Relaxed structures from a DFT study of an adatom of O on free-standing monolayer TiS3

They can include metastable forms and reference structures, such as a clean host or a free molecule. Learned potentials proposed many of the starting structures, and made any amorphous part.

A slab (OS144Ti48, charge -2), relaxed in r2SCAN+rVV10:
193
Lattice="20.407 0 0 0 20.027 0 0 0 22" pbc="T T F"
S 0 1.47 7.527
S 3.408 1.477 7.512
S 6.806 1.475 7.515
S 10.204 1.475 7.515
S 13.601 1.476 7.512
S 17.009 1.47 7.527
S 3.405 3.513 7.513
S 6.805 3.512 7.513
S 10.205 3.511 7.514
S 13.605 3.513 7.513
S 17.012 3.506 7.521
S 20.404 3.506 7.521
S 0.002 6.48 7.508
S 3.406 6.483 7.508
S 6.805 6.483 7.512
S 10.204 6.483 7.512
S 13.602 6.483 7.509
S 17.006 6.48 7.508
S 0.002 8.517 7.506
S 3.405 8.519 7.508
S 6.805 8.519 7.511
S 10.204 8.519 7.511
S 13.604 8.519 7.508
S 17.007 8.517 7.506
S 0.002 11.493 7.509
S 3.405 11.491 7.513
S 6.804 11.491 7.515
S 10.204 11.491 7.515
S 13.603 11.491 7.513
S 17.007 11.493 7.509
S 0.002 13.529 7.515
S 3.406 13.527 7.512
S 6.805 13.528 7.516
S 10.204 13.528 7.516
S 13.603 13.527 7.512
S 17.007 13.529 7.515
S 3.396 16.494 7.53
S 6.801 16.496 7.52
S 10.208 16.496 7.52
S 13.612 16.494 7.531
S 17.012 16.501 7.542
S 20.403 16.501 7.542
S 3.397 18.53 7.529
S 6.802 18.532 7.522
S 10.208 18.532 7.522
S 13.612 18.53 7.53
S 17.011 18.537 7.551
S 20.405 18.537 7.551
Ti 1.708 2.498 9.019
Ti 5.106 2.495 9.021
Ti 8.505 2.495 9.021
Ti 11.903 2.495 9.021
Ti 15.301 2.497 9.019
Ti 18.708 2.487 9.038
Ti 1.704 7.5 9.012
Ti 5.105 7.502 9.016
Ti 8.504 7.501 9.018
Ti 11.904 7.501 9.016
Ti 15.305 7.5 9.012
Ti 18.708 7.5 9.013
Ti 1.704 12.507 9.016
Ti 5.104 12.509 9.021
Ti 8.504 12.508 9.022
Ti 11.905 12.509 9.021
Ti 15.305 12.507 9.016
Ti 18.708 12.507 9.019
Ti 1.701 17.51 9.044
Ti 5.102 17.513 9.029
Ti 8.505 17.513 9.025
Ti 11.907 17.513 9.03
Ti 15.308 17.51 9.044
Ti 18.708 17.518 9.058
S 1.705 5.001 9.909
S 5.105 4.999 9.91
S 8.505 4.998 9.911
S 11.904 4.999 9.91
S 15.304 5.001 9.909
S 18.708 4.995 9.913
S 1.703 10.002 9.906
S 5.104 10.005 9.909
S 8.504 10.004 9.911
S 11.904 10.004 9.909
S 15.305 10.002 9.906
S 18.708 10.004 9.905
S 1.701 15.007 9.923
S 5.103 15.01 9.918
S 8.504 15.01 9.916
S 11.906 15.01 9.918
S 15.307 15.007 9.923
S 18.708 15.016 9.926
S 1.724 20.021 9.917
S 5.106 20.017 9.918
S 8.505 20.017 9.914
S 11.903 20.017 9.918
S 15.286 20.02 9.918
S 18.708 20.01 9.958
S 0.018 2.507 10.788
S 3.409 2.498 10.787
S 6.806 2.495 10.786
S 10.204 2.495 10.786
S 13.601 2.498 10.787
S 16.992 2.507 10.788
S 0.004 7.502 10.775
S 3.403 7.502 10.78
S 6.804 7.501 10.783
S 10.205 7.501 10.783
S 13.605 7.502 10.78
S 17.005 7.501 10.775
S 0.006 12.499 10.778
S 3.402 12.506 10.785
S 6.804 12.506 10.786
S 10.205 12.506 10.786
S 13.606 12.506 10.785
S 17.002 12.499 10.778
S 0.007 17.514 10.821
S 3.407 17.514 10.802
S 6.805 17.512 10.792
S 10.204 17.512 10.792
S 13.602 17.514 10.802
S 17.002 17.514 10.822
Ti 0.068 0.034 11.687
Ti 16.942 0.033 11.688
Ti 0.002 5.006 11.678
Ti 3.404 5.002 11.675
Ti 6.804 4.998 11.676
Ti 10.205 4.998 11.677
Ti 13.605 5.002 11.675
Ti 17.007 5.006 11.678
Ti 0.001 10.001 11.671
Ti 3.402 10.003 11.673
Ti 6.804 10.003 11.676
Ti 10.205 10.003 11.676
Ti 13.606 10.003 11.673
Ti 17.008 10 11.671
Ti -0.002 14.996 11.694
Ti 3.401 15.005 11.686
Ti 6.804 15.008 11.682
Ti 10.205 15.008 11.682
Ti 13.607 15.005 11.686
Ti 17.01 14.995 11.694
Ti 3.419 20.017 11.691
Ti 6.808 20.013 11.681
Ti 10.201 20.012 11.681
Ti 13.59 20.017 11.692
S 18.707 1.106 13.144
S 18.708 13.907 13.116
S 1.753 1.034 13.203
S 5.126 1.01 13.188
S 8.504 1.008 13.184
S 11.883 1.01 13.188
S 15.255 1.033 13.203
S 1.701 3.992 13.185
S 5.101 3.982 13.182
S 8.504 3.98 13.183
S 11.908 3.982 13.182
S 15.309 3.991 13.185
S 18.708 4 13.196
S 1.706 6.028 13.178
S 5.106 6.018 13.182
S 8.505 6.017 13.182
S 11.903 6.018 13.182
S 15.304 6.027 13.179
S 18.708 6.039 13.17
S 1.7 8.988 13.183
S 5.102 8.984 13.18
S 8.504 8.985 13.182
S 11.907 8.984 13.18
S 15.308 8.988 13.183
S 18.708 8.964 13.159
S 1.702 11.024 13.171
S 5.102 11.02 13.181
S 8.504 11.021 13.182
S 11.907 11.02 13.181
S 15.307 11.024 13.171
S 18.708 11 13.199
S 1.702 13.99 13.205
S 5.105 13.988 13.189
S 8.504 13.99 13.187
S 11.903 13.988 13.189
S 15.307 13.99 13.205
S 1.707 16.027 13.184
S 5.106 16.024 13.189
S 8.504 16.026 13.186
S 11.903 16.024 13.189
S 15.302 16.026 13.184
S 1.689 19.023 13.214
S 5.104 19.001 13.199
S 8.505 18.998 13.193
S 11.906 19 13.2
S 15.321 19.023 13.215
S 18.711 19.092 13.161
S 18.708 15.931 13.271
O 18.716 18.445 14.494

A slab (OS144Ti48, charge -2, net moment 2 μB), relaxed in r2SCAN+rVV10:
193
Lattice="20.407 0 0 0 20.027 0 0 0 22" pbc="T T F"
S 3.404 1.476 7.511
S 6.803 1.475 7.514
S 10.201 1.475 7.514
S 13.6 1.476 7.511
S 17.007 1.47 7.524
S 20.404 1.469 7.525
S 3.402 3.512 7.51
S 6.802 3.511 7.511
S 10.202 3.511 7.511
S 13.603 3.512 7.51
S 17.009 3.505 7.517
S 20.403 3.505 7.517
S 0.001 6.482 7.503
S 3.405 6.485 7.504
S 6.804 6.485 7.507
S 10.202 6.485 7.507
S 13.601 6.485 7.504
S 17.005 6.482 7.503
S 0 8.519 7.505
S 3.404 8.521 7.507
S 6.803 8.521 7.51
S 10.202 8.521 7.51
S 13.602 8.521 7.507
S 17.005 8.519 7.505
S 0 11.492 7.507
S 3.403 11.49 7.512
S 6.802 11.491 7.513
S 10.203 11.491 7.513
S 13.602 11.49 7.511
S 17.005 11.492 7.507
S 0 13.528 7.51
S 3.404 13.526 7.508
S 6.803 13.527 7.512
S 10.202 13.527 7.512
S 13.602 13.526 7.508
S 17.005 13.528 7.51
S 3.394 16.494 7.531
S 6.798 16.496 7.52
S 10.204 16.496 7.52
S 13.609 16.494 7.53
S 17.01 16.5 7.542
S 20.4 16.501 7.542
S 3.395 18.53 7.531
S 6.799 18.532 7.524
S 10.205 18.532 7.523
S 13.609 18.53 7.53
S 17.009 18.536 7.55
S 20.402 18.537 7.551
Ti 1.705 2.497 9.018
Ti 5.103 2.495 9.019
Ti 8.502 2.494 9.019
Ti 11.902 2.495 9.019
Ti 15.3 2.497 9.017
Ti 18.706 2.487 9.034
Ti 1.702 7.502 9.01
Ti 5.103 7.503 9.014
Ti 8.503 7.503 9.016
Ti 11.902 7.503 9.014
Ti 15.303 7.502 9.01
Ti 18.706 7.501 9.011
Ti 1.702 12.506 9.014
Ti 5.102 12.508 9.019
Ti 8.503 12.507 9.019
Ti 11.903 12.508 9.019
Ti 15.303 12.506 9.014
Ti 18.706 12.506 9.016
Ti 1.698 17.511 9.044
Ti 5.099 17.514 9.03
Ti 8.502 17.514 9.025
Ti 11.904 17.514 9.029
Ti 15.305 17.51 9.043
Ti 18.705 17.519 9.057
S 1.702 5.002 9.906
S 5.103 4.999 9.907
S 8.502 4.998 9.907
S 11.902 4.999 9.906
S 15.303 5.002 9.905
S 18.706 4.996 9.909
S 1.702 10.002 9.905
S 5.103 10.005 9.909
S 8.503 10.004 9.91
S 11.902 10.005 9.909
S 15.304 10.002 9.905
S 18.706 10.004 9.904
S 1.699 15.007 9.922
S 5.101 15.01 9.917
S 8.502 15.01 9.914
S 11.904 15.01 9.917
S 15.305 15.007 9.921
S 18.706 15.015 9.925
S 1.72 20.02 9.918
S 5.103 20.017 9.919
S 8.502 20.017 9.915
S 11.901 20.017 9.918
S 15.283 20.02 9.917
S 18.705 20.011 9.956
S 0.013 2.508 10.787
S 3.405 2.499 10.785
S 6.803 2.496 10.784
S 10.201 2.496 10.784
S 13.599 2.499 10.784
S 16.991 2.508 10.786
S 0.002 7.502 10.773
S 3.402 7.502 10.778
S 6.802 7.501 10.78
S 10.203 7.501 10.78
S 13.604 7.502 10.777
S 17.003 7.502 10.773
S 0.004 12.499 10.776
S 3.4 12.506 10.783
S 6.802 12.507 10.785
S 10.203 12.507 10.785
S 13.605 12.506 10.783
S 17.001 12.499 10.776
S 0.004 17.513 10.82
S 3.404 17.513 10.801
S 6.803 17.512 10.791
S 10.202 17.512 10.791
S 13.6 17.513 10.801
S 17 17.513 10.82
Ti 0.062 0.032 11.69
Ti 16.94 0.034 11.688
Ti 0 5.007 11.674
Ti 3.402 5.002 11.671
Ti 6.802 4.998 11.672
Ti 10.203 4.998 11.672
Ti 13.603 5.003 11.67
Ti 17.005 5.007 11.674
Ti -0.001 10.001 11.672
Ti 3.401 10.003 11.674
Ti 6.802 10.004 11.677
Ti 10.203 10.004 11.676
Ti 13.605 10.003 11.673
Ti 17.006 10.001 11.672
Ti 3.399 15.004 11.684
Ti 6.801 15.008 11.679
Ti 10.203 15.008 11.679
Ti 13.606 15.005 11.683
Ti 17.008 14.995 11.692
Ti 20.403 14.995 11.692
Ti 3.414 20.018 11.693
Ti 6.804 20.013 11.683
Ti 10.199 20.013 11.682
Ti 13.59 20.018 11.692
S 18.705 1.107 13.149
S 18.706 13.907 13.115
S 1.749 1.033 13.209
S 5.122 1.01 13.191
S 8.501 1.008 13.186
S 11.881 1.011 13.191
S 15.255 1.033 13.208
S 1.698 3.991 13.178
S 5.099 3.982 13.176
S 8.503 3.981 13.178
S 11.906 3.982 13.176
S 15.307 3.991 13.178
S 18.706 4.001 13.193
S 1.704 6.027 13.174
S 5.104 6.019 13.176
S 8.502 6.017 13.176
S 11.901 6.019 13.176
S 15.301 6.027 13.174
S 18.706 6.04 13.163
S 1.699 8.988 13.184
S 5.101 8.985 13.182
S 8.503 8.985 13.184
S 11.905 8.985 13.182
S 15.307 8.988 13.184
S 18.706 8.965 13.162
S 1.7 11.023 13.173
S 5.1 11.02 13.182
S 8.503 11.021 13.183
S 11.905 11.021 13.182
S 15.305 11.023 13.173
S 18.706 11 13.201
S 1.7 13.989 13.201
S 5.103 13.987 13.185
S 8.503 13.99 13.184
S 11.902 13.988 13.185
S 15.306 13.989 13.201
S 1.705 16.025 13.182
S 5.103 16.024 13.186
S 8.502 16.026 13.184
S 11.9 16.024 13.185
S 15.299 16.025 13.182
S 1.686 19.023 13.218
S 5.102 19.002 13.203
S 8.503 19 13.196
S 11.903 19.002 13.203
S 15.316 19.023 13.216
S 18.699 19.093 13.164
S 18.706 15.932 13.265
O 18.688 18.443 14.497

A slab (OS144Ti48), relaxed in r2SCAN+rVV10:
193
Lattice="20.407 0 0 0 20.027 0 0 0 22" pbc="T T F"
S 10.217 1.497 7.927
S 13.634 1.489 7.933
S 10.21 3.532 7.935
S 13.63 3.524 7.941
S 10.175 16.482 7.94
S 13.581 16.474 7.92
S 16.984 16.463 7.913
S 10.173 18.517 7.932
S 13.576 18.509 7.917
S 16.974 18.499 7.906
S 6.801 1.492 7.967
S 17.053 1.468 7.99
S 3.381 3.493 8.032
S 6.788 3.527 7.971
S 17.051 3.502 7.989
S -0.001 6.464 7.997
S 3.393 6.472 8.001
S 6.79 6.493 7.98
S 10.193 6.494 7.968
S 13.6 6.483 7.97
S 17.006 6.466 7.986
S -0.001 8.498 7.996
S 3.387 8.507 7.991
S 6.788 8.527 7.983
S 10.199 8.528 7.97
S 13.611 8.517 7.971
S 17.015 8.5 7.982
S 0.002 11.482 7.975
S 3.396 11.494 7.99
S 6.784 11.498 7.983
S 10.181 11.485 7.971
S 13.587 11.472 7.962
S 16.999 11.463 7.968
S 3.39 13.529 7.984
S 6.787 13.533 7.984
S 10.19 13.519 7.967
S 13.596 13.506 7.958
S 17 13.497 7.959
S 20.401 13.517 7.982
S 0.029 16.498 7.955
S 3.393 16.517 8.04
S 6.766 16.505 7.989
S 0.002 18.532 7.997
S 6.763 18.539 7.992
S 3.377 18.551 8.037
S 0.039 1.447 8.055
S 3.401 1.459 8.057
S 0.027 3.48 8.058
Ti 8.518 2.513 9.441
Ti 11.916 2.507 9.427
Ti 11.887 17.498 9.425
Ti 15.281 17.486 9.418
Ti 18.672 17.472 9.412
Ti 5.118 2.503 9.503
Ti 15.317 2.494 9.452
Ti 18.726 2.469 9.526
Ti 1.695 7.49 9.502
Ti 5.095 7.504 9.491
Ti 8.497 7.511 9.474
Ti 11.9 7.505 9.466
Ti 15.304 7.492 9.476
Ti 18.706 7.484 9.493
Ti 1.693 12.507 9.486
Ti 5.09 12.517 9.49
Ti 8.49 12.511 9.477
Ti 11.892 12.498 9.462
Ti 15.294 12.488 9.459
Ti 18.697 12.49 9.469
Ti 1.692 17.523 9.537
Ti 5.09 17.531 9.528
Ti 8.492 17.511 9.455
Ti 1.714 2.465 9.576
S 8.551 0 10.316
S 11.905 5.004 10.347
S 11.89 15.001 10.342
S 15.289 14.992 10.335
S 18.687 14.983 10.342
S 11.916 20.018 10.295
S 15.286 20.008 10.304
S 18.662 19.965 10.345
S 5.149 0.009 10.406
S 1.693 4.979 10.421
S 5.097 5.006 10.391
S 8.501 5.011 10.358
S 15.31 4.993 10.365
S 18.713 4.976 10.402
S 1.693 10 10.381
S 5.092 10.01 10.381
S 8.492 10.01 10.373
S 11.896 10.002 10.365
S 15.299 9.993 10.367
S 18.702 9.991 10.375
S 1.694 15.018 10.386
S 5.088 15.025 10.394
S 8.488 15.012 10.365
S 1.722 20 10.538
S 6.847 2.514 11.232
S 10.224 2.506 11.201
S 13.605 2.497 11.205
S 6.802 7.509 11.249
S 10.201 7.505 11.236
S 13.599 7.497 11.237
S 10.197 12.508 11.237
S 13.595 12.499 11.227
S 16.992 12.493 11.23
S 20.395 12.501 11.244
S 10.207 17.51 11.206
S 13.588 17.502 11.188
S 16.966 17.488 11.19
S 20.307 17.46 11.194
S 0.001 2.435 11.34
S 3.443 2.515 11.306
S 16.993 2.479 11.252
S 3.397 7.505 11.263
S 16.999 7.489 11.252
S 20.399 7.492 11.266
S 3.39 12.516 11.257
S 6.794 12.516 11.252
S 3.39 17.54 11.324
S 6.82 17.522 11.253
Ti 13.585 0.001 12.068
Ti 6.807 5.007 12.142
Ti 10.204 5 12.117
Ti 13.598 4.994 12.12
Ti 16.995 4.988 12.149
Ti 3.393 10.013 12.15
Ti 6.795 10.013 12.144
Ti 10.196 10.007 12.135
Ti 13.597 10 12.132
Ti 16.998 9.997 12.137
Ti 20.399 10.003 12.147
Ti 6.796 15.025 12.147
Ti 10.198 15.015 12.119
Ti 13.594 15.007 12.105
Ti 16.988 14.998 12.109
Ti 20.382 14.996 12.132
Ti 20.267 19.894 12.123
Ti 6.899 20.025 12.103
Ti 10.241 20.021 12.077
Ti 16.927 20.025 12.089
Ti 3.401 5.007 12.176
Ti 20.396 4.994 12.184
Ti 3.386 15.03 12.165
Ti 3.538 0.085 12.261
O 0.763 18.781 13.469
S 8.653 1.015 13.601
S 11.972 1.008 13.594
S 15.338 0.99 13.632
S 5.419 1.077 13.643
S 8.494 3.983 13.63
S 11.885 3.974 13.617
S 15.271 3.968 13.629
S 5.131 6.04 13.644
S 8.528 6.017 13.631
S 11.912 6.009 13.622
S 15.298 6.002 13.64
S 8.495 8.992 13.639
S 11.894 8.987 13.634
S 15.292 8.982 13.635
S 18.693 8.98 13.639
S 1.69 11.037 13.639
S 5.097 11.04 13.639
S 8.502 11.027 13.64
S 11.901 11.022 13.633
S 15.298 11.016 13.634
S 18.696 11.015 13.645
S 8.506 14.002 13.631
S 11.896 13.999 13.615
S 15.281 13.989 13.608
S 18.671 13.981 13.62
S 8.507 16.037 13.636
S 11.908 16.033 13.612
S 15.302 16.024 13.609
S 18.693 16.016 13.621
S 1.641 16.051 13.619
S 5.087 16.057 13.644
S 8.555 19.012 13.61
S 11.88 19.003 13.58
S 15.172 18.991 13.569
S 18.392 18.962 13.634
S 18.793 0.923 13.679
S 1.668 4.002 13.689
S 5.088 4.006 13.677
S 18.665 3.964 13.66
S 1.711 6.037 13.663
S 18.697 5.999 13.675
S 1.691 9.002 13.659
S 5.094 9.005 13.655
S 1.692 14.017 13.664
S 5.103 14.021 13.666
S 5.237 19.083 13.729
S 2.236 1.131 13.983
S 2.162 19.152 14.094

A slab (OS144Ti48), relaxed in HSE06:
193
Lattice="20.373 0 0 0 20.0266 0 0 0 22" pbc="T T F"
S 10.198 1.504 7.923
S 13.608 1.498 7.927
S 10.191 3.53 7.931
S 13.607 3.523 7.935
S 10.157 16.481 7.936
S 13.561 16.471 7.915
S 16.963 16.459 7.919
S 10.16 18.506 7.928
S 13.56 18.497 7.912
S 16.955 18.486 7.909
S 6.787 1.495 7.977
S 17.023 1.479 7.986
S 6.771 3.521 7.977
S 17.026 3.503 7.99
S 0.002 6.469 8.004
S 3.388 6.473 8.011
S 6.779 6.494 7.986
S 10.177 6.498 7.97
S 13.58 6.488 7.971
S 16.982 6.473 7.99
S 0.001 8.494 8.003
S 3.382 8.498 7.998
S 6.775 8.519 7.987
S 10.181 8.522 7.971
S 13.589 8.513 7.971
S 16.99 8.497 7.986
S 0.004 11.49 7.981
S 3.389 11.499 7.996
S 6.771 11.5 7.987
S 10.164 11.486 7.971
S 13.568 11.474 7.961
S 16.975 11.467 7.971
S 3.385 13.524 7.993
S 6.775 13.525 7.988
S 10.172 13.51 7.968
S 13.574 13.498 7.959
S 16.975 13.492 7.963
S 20.369 13.515 7.991
S 0.037 16.509 7.977
S 6.751 16.507 7.993
S 0.011 18.532 8.025
S 6.752 18.531 7.997
S 0.041 1.449 8.071
S 3.393 1.456 8.083
S 0.034 3.473 8.076
S 3.372 3.48 8.05
S 3.384 16.524 8.055
S 3.371 18.548 8.059
Ti 8.505 2.515 9.427
Ti 11.895 2.51 9.409
Ti 15.289 2.498 9.433
Ti 11.873 12.495 9.448
Ti 15.27 12.486 9.446
Ti 8.48 17.507 9.44
Ti 11.869 17.491 9.405
Ti 15.257 17.478 9.402
Ti 18.643 17.47 9.413
Ti 5.112 2.501 9.504
Ti 18.69 2.47 9.516
Ti 1.694 7.489 9.497
Ti 5.087 7.501 9.484
Ti 8.483 7.509 9.462
Ti 11.881 7.505 9.452
Ti 15.28 7.493 9.463
Ti 18.677 7.485 9.485
Ti 1.692 12.507 9.481
Ti 5.082 12.514 9.483
Ti 8.476 12.507 9.465
Ti 18.669 12.492 9.461
Ti 5.084 17.527 9.525
Ti 1.712 2.461 9.587
Ti 1.695 17.525 9.551
S 8.488 5.012 10.347
S 11.886 5.005 10.332
S 11.871 14.995 10.326
S 15.265 14.987 10.323
S 18.66 14.984 10.34
S 8.545 20.023 10.297
S 11.898 20.016 10.273
S 15.252 20.008 10.283
S 18.602 19.965 10.32
S 5.144 0.007 10.409
S 1.691 4.975 10.422
S 5.09 5.005 10.388
S 15.286 4.995 10.351
S 18.684 4.975 10.396
S 1.692 9.999 10.374
S 5.084 10.007 10.372
S 8.479 10.008 10.361
S 11.877 10 10.352
S 15.276 9.992 10.355
S 18.673 9.992 10.367
S 1.691 15.021 10.388
S 5.082 15.021 10.388
S 8.475 15.007 10.352
S 1.722 20.012 10.57
S 6.845 2.514 11.212
S 10.21 2.505 11.173
S 13.581 2.498 11.175
S 16.956 2.481 11.225
S 3.392 7.503 11.246
S 6.793 7.507 11.229
S 10.186 7.504 11.212
S 13.577 7.497 11.212
S 16.971 7.489 11.23
S 20.366 7.492 11.249
S 3.385 12.514 11.24
S 6.784 12.513 11.231
S 10.181 12.505 11.211
S 13.572 12.496 11.202
S 16.963 12.493 11.209
S 20.362 12.502 11.228
S 6.818 17.517 11.233
S 10.195 17.505 11.177
S 13.566 17.497 11.159
S 16.933 17.484 11.168
S 20.276 17.468 11.198
S 20.366 2.432 11.332
S 3.445 2.522 11.304
S 3.399 17.531 11.314
Ti 10.232 20.013 12.046
Ti 13.559 20.024 12.038
Ti 6.8 5.007 12.123
Ti 10.19 4.999 12.093
Ti 13.576 4.994 12.094
Ti 16.967 4.99 12.128
Ti 3.388 10.012 12.131
Ti 6.785 10.011 12.124
Ti 10.181 10.005 12.112
Ti 13.575 9.999 12.108
Ti 16.97 9.997 12.116
Ti 20.366 10.003 12.129
Ti 6.789 15.02 12.127
Ti 10.183 15.01 12.093
Ti 13.571 15.003 12.079
Ti 16.958 14.996 12.089
Ti 20.349 14.999 12.122
Ti 20.187 19.899 12.089
Ti 6.906 20.018 12.078
Ti 16.88 20.024 12.063
Ti 3.399 5.006 12.166
Ti 20.362 4.994 12.171
Ti 3.385 15.033 12.151
Ti 3.562 0.118 12.281
S 11.946 1 13.546
O 0.748 18.934 13.489
S 11.87 19.003 13.539
S 15.15 18.992 13.526
S 18.701 0.925 13.626
S 8.658 1.006 13.556
S 15.283 0.985 13.588
S 5.476 1.081 13.617
S 8.49 3.987 13.595
S 11.873 3.978 13.578
S 15.25 3.973 13.591
S 18.636 3.973 13.631
S 1.705 6.023 13.642
S 5.124 6.039 13.611
S 8.516 6.012 13.596
S 11.891 6.003 13.583
S 15.268 5.998 13.602
S 18.658 5.998 13.641
S 1.689 9.006 13.627
S 5.088 9.011 13.625
S 8.485 8.995 13.603
S 11.877 8.99 13.597
S 15.268 8.986 13.598
S 18.662 8.985 13.605
S 1.689 11.032 13.606
S 5.091 11.036 13.602
S 8.49 11.02 13.605
S 11.882 11.015 13.595
S 15.271 11.011 13.599
S 18.664 11.01 13.612
S 1.686 14.03 13.641
S 5.097 14.028 13.639
S 8.496 14.003 13.595
S 11.878 14 13.576
S 15.254 13.991 13.571
S 18.636 13.981 13.586
S 8.499 16.028 13.599
S 11.887 16.025 13.571
S 15.271 16.016 13.572
S 18.656 16.007 13.596
S 1.648 16.055 13.589
S 5.09 16.053 13.61
S 8.555 19.012 13.574
S 18.359 18.961 13.583
S 1.668 3.997 13.655
S 5.09 4.015 13.653
S 5.243 19.104 13.725
S 2.406 1.143 14.091
S 2.182 19.188 14.064

A slab (OS144Ti48, charge +2), relaxed in HSE06:
193
Lattice="20.373 0 0 0 20.0266 0 0 0 22" pbc="T T F"
S 3.41 1.518 7.023
S 6.797 1.493 7.043
S 10.184 1.492 7.042
S 13.57 1.516 7.024
S 6.798 3.517 7.043
S 10.182 3.517 7.043
S 10.178 16.468 7.048
S 3.398 18.47 7.037
S 6.79 18.494 7.048
S 10.181 18.492 7.047
S 13.571 18.464 7.03
S 0.005 1.482 7.059
S 16.975 1.48 7.06
S 3.407 3.54 7.054
S 13.575 3.537 7.054
S 16.985 3.503 7.069
S 20.368 3.504 7.069
S 3.386 6.499 7.09
S 6.788 6.495 7.08
S 10.191 6.494 7.081
S 13.593 6.496 7.093
S 16.982 6.484 7.109
S 20.369 6.485 7.108
S 3.384 8.52 7.102
S 6.788 8.517 7.084
S 10.192 8.516 7.084
S 13.596 8.517 7.102
S 16.985 8.506 7.115
S 20.367 8.507 7.114
S 3.38 11.476 7.108
S 6.783 11.477 7.088
S 10.189 11.475 7.088
S 13.593 11.472 7.107
S 16.983 11.482 7.119
S 20.365 11.484 7.12
S 3.382 13.497 7.098
S 6.785 13.499 7.087
S 10.19 13.497 7.087
S 13.592 13.493 7.096
S 16.982 13.504 7.115
S 20.366 13.505 7.115
S 3.393 16.449 7.072
S 13.575 16.442 7.066
S 6.79 16.47 7.05
S 16.983 16.48 7.084
S 20.365 16.484 7.089
S 0.001 18.507 7.071
S 16.969 18.503 7.068
Ti 1.726 2.514 8.523
Ti 5.115 2.512 8.528
Ti 8.49 2.502 8.531
Ti 11.865 2.511 8.528
Ti 15.256 2.51 8.525
Ti 18.677 2.477 8.548
Ti 1.715 17.479 8.543
Ti 5.108 17.477 8.536
Ti 8.485 17.485 8.535
Ti 11.863 17.473 8.534
Ti 15.254 17.47 8.536
Ti 1.696 7.498 8.589
Ti 5.095 7.504 8.569
Ti 8.49 7.503 8.563
Ti 11.884 7.503 8.57
Ti 15.283 7.497 8.591
Ti 18.676 7.489 8.597
Ti 1.691 12.494 8.597
Ti 5.09 12.49 8.575
Ti 8.487 12.488 8.568
Ti 11.884 12.487 8.574
Ti 15.283 12.492 8.595
Ti 18.674 12.498 8.605
Ti 18.672 17.514 8.558
S 1.842 20.015 9.312
S 15.124 20.007 9.302
S 8.49 4.991 9.447
S 5.112 20.009 9.405
S 8.488 20.008 9.411
S 11.864 20.007 9.403
S 1.702 4.977 9.463
S 5.099 4.993 9.45
S 11.882 4.991 9.451
S 15.281 4.973 9.465
S 18.676 4.959 9.484
S 1.689 9.992 9.498
S 5.089 9.995 9.481
S 8.488 9.994 9.473
S 11.888 9.994 9.481
S 15.288 9.99 9.498
S 18.675 9.992 9.505
S 1.688 15.019 9.483
S 5.092 14.999 9.462
S 8.486 14.998 9.455
S 11.879 14.996 9.46
S 15.283 15.013 9.478
S 18.673 15.033 9.496
S 18.669 20.003 9.481
S 0.013 2.448 10.31
S 16.968 2.443 10.312
S 3.416 2.486 10.292
S 6.798 2.485 10.296
S 10.182 2.483 10.296
S 13.563 2.484 10.292
S 3.4 7.485 10.338
S 6.794 7.491 10.327
S 10.185 7.49 10.327
S 13.579 7.484 10.339
S 3.395 12.504 10.344
S 6.79 12.498 10.331
S 10.184 12.497 10.331
S 13.579 12.501 10.343
S 3.412 17.511 10.303
S 6.794 17.507 10.301
S 10.178 17.505 10.299
S 13.559 17.506 10.299
S 16.971 17.549 10.33
S 20.367 17.556 10.339
S 16.984 7.468 10.363
S 20.369 7.47 10.362
S 16.98 12.512 10.366
S 20.367 12.513 10.367
Ti 16.678 20.007 10.932
Ti 0.286 20.021 10.951
Ti 0.029 4.971 11.225
Ti 3.418 4.99 11.216
Ti 6.801 4.995 11.21
Ti 10.181 4.994 11.211
Ti 13.564 4.986 11.218
Ti 16.949 4.966 11.228
Ti 3.398 9.994 11.247
Ti 6.793 9.995 11.235
Ti 10.184 9.994 11.235
Ti 13.579 9.993 11.247
Ti 3.402 15.001 11.23
Ti 6.794 14.995 11.218
Ti 10.179 14.994 11.217
Ti 13.569 14.998 11.227
Ti 3.503 20.012 11.175
Ti 6.818 20.008 11.181
Ti 10.16 20.008 11.181
Ti 13.473 20.009 11.176
Ti 0 9.994 11.263
Ti 16.977 9.993 11.264
Ti 0.001 15.016 11.256
Ti 16.969 15.015 11.253
S 1.696 0.996 12.626
S 15.286 0.997 12.593
S 18.689 3.843 12.6
S 1.697 18.999 12.599
S 15.274 19.003 12.604
S 5.119 0.999 12.674
S 8.49 0.995 12.67
S 11.862 0.996 12.676
S 1.714 3.969 12.718
S 5.104 3.974 12.696
S 8.49 3.976 12.694
S 11.877 3.972 12.696
S 15.271 3.971 12.728
S 1.713 5.992 12.697
S 5.103 5.997 12.701
S 8.49 5.999 12.699
S 11.878 5.995 12.703
S 15.264 5.993 12.693
S 1.702 8.982 12.74
S 5.097 8.983 12.724
S 8.488 8.982 12.718
S 11.879 8.982 12.724
S 15.275 8.984 12.743
S 18.675 8.966 12.731
S 1.704 11.005 12.737
S 5.098 11.006 12.724
S 8.489 11.005 12.719
S 11.879 11.004 12.724
S 15.273 11.007 12.735
S 1.704 13.998 12.717
S 5.096 13.993 12.712
S 8.486 13.99 12.705
S 11.875 13.992 12.709
S 15.267 13.999 12.718
S 1.707 16.02 12.735
S 5.1 16.016 12.704
S 8.487 16.013 12.7
S 11.874 16.015 12.702
S 15.265 16.022 12.728
S 18.671 16.099 12.685
S 5.114 18.997 12.675
S 8.486 18.995 12.671
S 11.856 18.994 12.674
S 18.7 19.99 12.735
S 18.674 5.859 12.814
S 18.675 10.991 12.757
S 18.671 14.073 12.781
S 18.814 1.275 14.21
O 17.598 1.348 14.977
